Relaxed structures: Imm2 Cu2SnTe3(010) on Fm-3m TiN(100)

2 cells of Cu2SnTe3(010) on 6 of TiN(100), with [001] along [011]; the film is strained by +3.2% and −0.9% in the plane and −0.4% along its normal. The learned potential PET-MAD placed the film on the substrate, for up to three pairs of terminations. DFT then relaxed up to 6 Å on each side of the interface, with the rest of the substrate held and the rest of the film rigid, and the same atoms of each slab alone.

The interface (8 Cu, 36 N, 4 Sn, 12 Te and 36 Ti atoms), relaxed in r2SCAN+rVV10:
96
Lattice="5.9858 0 0 0 8.9787 0 0 0 38.4" pbc="T T F"
N 0.001 0 7.084
N 2.994 0 7.084
N 0.001 2.993 7.084
N 2.994 2.993 7.084
N 0.001 5.985 7.084
N 2.994 5.985 7.084
Ti 1.496 1.494 7.266
Ti 4.489 1.494 7.266
Ti 1.496 4.487 7.266
Ti 4.489 4.487 7.266
Ti 1.496 7.48 7.266
Ti 4.489 7.48 7.266
N 1.496 1.495 9.247
N 4.489 1.495 9.247
N 1.496 4.488 9.247
N 4.489 4.488 9.247
N 1.496 7.481 9.247
N 4.489 7.481 9.247
Ti 2.991 2.991 9.268
Ti 5.984 2.991 9.268
Ti 2.991 5.984 9.268
Ti 5.984 5.984 9.268
Ti 2.991 8.977 9.268
Ti 5.984 8.977 9.268
Ti 1.494 1.496 11.348
Ti 4.487 1.496 11.348
Ti 1.494 4.489 11.348
Ti 4.487 4.489 11.348
Ti 1.494 7.482 11.348
Ti 4.487 7.482 11.348
N -0.001 2.992 11.377
N 2.992 2.992 11.377
N -0.001 5.984 11.377
N 2.992 5.984 11.377
N -0.001 8.977 11.377
N 2.992 8.977 11.377
N 1.496 1.496 13.45
N 4.486 1.495 13.448
N 1.495 7.481 13.45
N 4.486 7.482 13.448
Ti 2.989 -0.001 13.49
Ti 5.983 0 13.501
Ti 2.991 2.995 13.503
Ti 5.985 2.994 13.502
N 1.496 4.489 13.469
N 4.486 4.489 13.457
Ti 2.991 5.983 13.503
Ti 5.985 5.984 13.502
N 2.991 -0.001 15.588
N 5.985 -0.001 15.598
Ti 1.479 1.504 15.562
Ti 4.502 1.504 15.556
N 2.99 2.997 15.608
N 5.983 2.994 15.604
Ti 1.472 4.489 15.589
Ti 4.51 4.489 15.582
N 2.99 5.98 15.608
N 5.983 5.984 15.604
Ti 1.479 7.474 15.562
Ti 4.502 7.473 15.556
Ti 0 -0.001 17.599
Ti 2.995 -0.001 17.565
Ti 3.012 2.968 17.589
Ti 5.952 2.966 17.648
Ti 3.012 6.009 17.589
Ti 5.952 6.012 17.648
N 1.515 1.485 17.666
N 4.465 1.483 17.686
N 4.481 4.489 17.724
N 1.515 7.492 17.666
N 4.465 7.495 17.686
N 1.519 4.489 17.788
Cu 1.517 4.49 19.79
Te 0.338 2.28 20.467
Te 0.339 6.702 20.467
Cu 1.298 0.002 20.757
Te 2.778 4.492 22.221
Te 3.074 0.002 22.535
Sn 4.66 2.375 22.72
Sn 4.661 6.608 22.719
Cu 1.657 4.491 24.635
Cu 1.638 0.002 24.692
Te 0.404 2.253 24.891
Te 0.403 6.729 24.891
Te 3.348 0.001 26.625
Te 3.348 4.49 26.625
Cu 4.633 2.244 26.736
Cu 4.633 6.733 26.736
Te 0.024 2.249 28.927
Te 0.024 6.738 28.927
Sn 1.808 0.003 28.951
Sn 1.808 4.493 28.951
Cu 4.151 2.241 30.647
Cu 4.151 6.73 30.647
Te 3.178 4.489 31.326
Te 3.178 8.978 31.326

The strained slab of Imm2 Cu2SnTe3(010) alone (8 Cu, 4 Sn and 12 Te atoms), relaxed in r2SCAN+rVV10:
24
Lattice="5.9858 0 0 0 8.9787 0 0 0 25.6" pbc="T T F"
Te 0.186 2.242 7.209
Te 0.186 6.731 7.209
Cu 1.149 4.486 7.885
Cu 1.149 8.976 7.885
Sn 4.792 2.243 9.585
Te 2.989 4.488 9.605
Sn 4.792 6.732 9.585
Te 2.989 8.977 9.605
Cu 1.623 4.487 11.795
Cu 1.623 8.976 11.795
Te 0.346 2.242 11.909
Te 0.346 6.732 11.909
Te 3.334 4.485 13.711
Te 3.334 8.975 13.711
Cu 4.619 2.239 13.822
Cu 4.619 6.728 13.822
Te 0.01 2.244 16.013
Sn 1.794 4.488 16.037
Te 0.01 6.733 16.013
Sn 1.794 8.977 16.037
Cu 4.136 2.236 17.733
Cu 4.136 6.725 17.733
Te 3.163 4.483 18.412
Te 3.163 8.973 18.412
